Relaxed point defects in RhCuSb2Mg2 (P-4m2)

Each is one defect in a periodic cell, named by the atoms that it adds and removes. Nearby atoms may have rearranged, and its site needn't be the most stable one. Unless it was free, the lattice is the bulk crystal's, which may come from another functional.

One Mg vacancy (Cu8Mg15Rh8Sb16), relaxed in r2SCAN:
47
Lattice="0 8.7291 -6.2286 8.7291 0 -6.2286 0 -8.7291 -6.2286" pbc="T T T"
Cu 6.64 2.182 -15.509
Sb 6.544 -4.364 -14.008
Mg 4.365 -2.182 -14.006
Sb 2.185 -0.001 -14.008
Sb 6.569 0.01 -14.01
Mg 4.399 2.182 -14.017
Sb 6.569 4.355 -14.01
Rh 4.366 0.008 -12.46
Rh 4.366 4.356 -12.46
Mg 6.555 -8.707 -10.895
Sb 4.378 -6.547 -10.901
Mg 6.555 -4.386 -10.895
Sb 4.365 -2.182 -10.915
Mg 2.174 0.022 -10.895
Mg 6.54 0.013 -10.914
Sb 4.351 2.182 -10.901
Mg 2.174 4.343 -10.895
Mg 6.54 4.351 -10.914
Cu 2.187 -2.184 -9.352
Cu 6.542 -2.181 -9.352
Cu 6.542 6.546 -9.352
Cu 2.184 -6.547 -9.337
Cu 2.089 2.182 -9.28
Cu 6.545 2.182 -9.337
Mg 0 -6.547 -7.776
Sb 2.185 -4.364 -7.78
Mg 0 -2.168 -7.791
Mg 4.365 -2.182 -7.777
Sb 2.16 0.01 -7.781
Sb 6.544 -0.001 -7.78
Mg 4.33 2.182 -7.789
Sb 2.16 4.355 -7.781
Mg 0 6.533 -7.791
Rh 0 -4.352 -6.237
Rh 0 0.015 -6.222
Rh 4.364 0.008 -6.232
Rh 0 4.35 -6.222
Rh 4.364 4.356 -6.232
Sb 0 -6.547 -4.673
Sb 0 -2.156 -4.714
Sb 4.365 -2.182 -4.687
Mg 2.189 0.013 -4.686
Sb 0 2.182 -4.704
Mg 2.189 4.351 -4.686
Sb 0 6.52 -4.714
Cu 2.187 -2.181 -3.123
Rh 0 -0.012 -0.008
